Relaxed crystal structures

SiP2O7 (P21), relaxed in r2SCAN:
{"group": "P2_1", "cell": {"a": 4.577, "b": 7.497, "c": 6.673, "beta": 104.78}, "sites": [["Si", "2a", 0.2188, 0.245, 0.232], ["P", "2a", 0.7632, 0.4828, 0.394], ["P", "2a", 0.3848, 0.564, 0.0013], ["O", "2a", 0.4117, 0.0676, 0.1459], ["O", "2a", 0.8736, 0.1934, 0.0548], ["O", "2a", 0.286, 0.3749, 0.0265], ["O", "2a", 0.0416, 0.4261, 0.327], ["O", "2a", 0.5614, 0.3234, 0.405], ["O", "2a", 0.1407, 0.0941, 0.4121], ["O", "2a", 0.5768, 0.6203, 0.227]]}

SiP2O7 (Pa-3), relaxed in r2SCAN:
{"group": "Pa-3", "cell": {"a": 7.66}, "sites": [["Si", "4a", 0, 0, 0], ["P", "8c", 0.3805, 0.3805, 0.3805], ["O", "4b", 0.5, 0.5, 0.5], ["O", "24d", 0.0612, 0.6942, 0.397]]}

SiP2O7 (C2), relaxed in r2SCAN:
{"group": "C2", "cell": {"a": 6.314, "b": 7.366, "c": 4.298, "beta": 103.41}, "sites": [["Si", "2a", 0, 0.315, 0], ["P", "4c", 0.2042, -0.0411, 0.4062], ["O", "2b", 0, 0.8657, 0.5], ["O", "4c", 0.373, 0.9815, 0.7206], ["O", "4c", 0.133, 0.1414, 0.2595], ["O", "4c", 0.2717, 0.8272, 0.1751]]}

SiP2O7 (C2/c), relaxed in r2SCAN:
{"group": "C2/c", "cell": {"a": 6.528, "b": 7.685, "c": 9.288, "beta": 116.09}, "sites": [["Si", "4a", 0, 0, 0], ["P", "8f", 0.2278, 0.1817, 0.3116], ["O", "4e", 0, 0.2974, 0.25], ["O", "8f", 0.2262, 0.1015, 0.1619], ["O", "8f", 0.2006, 0.0437, 0.4203], ["O", "8f", 0.4304, 0.2987, 0.3944]]}

SiP2O7 (C2/c), no spin, relaxed in r2SCAN:
{"group": "C2/c", "cell": {"a": 6.35, "b": 7.351, "c": 8.585, "beta": 103.97}, "sites": [["Si", "4a", 0, 0, 0], ["P", "8f", 0.1949, 0.6332, 0.199], ["O", "4e", 0, 0.531, 0.25], ["O", "8f", 0.3659, 0.6566, 0.3564], ["O", "8f", 0.1117, 0.8138, 0.1278], ["O", "8f", 0.2683, 0.5083, 0.0819]]}

SiP2O7 (P21), no spin, relaxed in r2SCAN:
{"group": "P2_1", "cell": {"a": 4.294, "b": 9.566, "c": 4.826, "beta": 98.34}, "sites": [["Si", "2a", 0.8756, 0.349, 0.8618], ["P", "2a", 0.3121, 0.4239, 0.4476], ["P", "2a", 0.6059, 0.6276, 0.1224], ["O", "2a", 0.4654, 0.5682, 0.3848], ["O", "2a", 0.0998, 0.4572, 0.6656], ["O", "2a", 0.6739, 0.502, 0.9509], ["O", "2a", 0.135, 0.3644, 0.1798], ["O", "2a", 0.0928, 0.2036, 0.7601], ["O", "2a", 0.5928, 0.3327, 0.5575], ["O", "2a", 0.644, 0.2259, 1.0265]]}

SiP2O7 (C2/c), no spin, relaxed in r2SCAN:
{"group": "C2/c", "cell": {"a": 8.508, "b": 4.705, "c": 11.762, "beta": 102.66}, "sites": [["Si", "4c", 0.25, 0.25, 0], ["P", "8f", 0.4596, 0.7815, 0.1204], ["O", "4e", 0, 0.1674, 0.25], ["O", "8f", 0.3731, 0.5429, 0.0486], ["O", "8f", 0.3568, 0.0457, 0.119], ["O", "8f", 0.6182, 0.8573, 0.0889]]}

SiP2O7 (C2/c), relaxed in r2SCAN:
{"group": "C2/c", "cell": {"a": 6.35, "b": 7.349, "c": 8.586, "beta": 103.98}, "sites": [["Si", "4a", 0, 0, 0], ["P", "8f", 0.1948, 0.6329, 0.1989], ["O", "4e", 0, 0.5306, 0.25], ["O", "8f", 0.3659, 0.6565, 0.3562], ["O", "8f", 0.1115, 0.8135, 0.1276], ["O", "8f", 0.2682, 0.508, 0.0818]]}

SiP2O7 (P-1), relaxed in r2SCAN:
{"group": "P-1", "cell": {"a": 4.908, "b": 4.977, "c": 9.088, "alpha": 109.8, "beta": 102.67, "gamma": 83.11}, "sites": [["Si", "1a", 0, 0, 0], ["Si", "1b", 0, 0, 0.5], ["P", "2i", 0.1906, 0.3952, 0.3142], ["P", "2i", 0.5683, 0.9649, 0.2018], ["O", "2i", 1.0094, 0.3354, 0.1484], ["O", "2i", 0.7534, 0.9002, 0.0808], ["O", "2i", 0.2822, 0.8453, 0.1215], ["O", "2i", 0.5016, 0.3022, 0.2802], ["O", "2i", 0.7132, 0.8719, 0.3432], ["O", "2i", 0.1117, 0.2181, 0.4031], ["O", "2i", 0.2091, 0.7097, 0.4065]]}
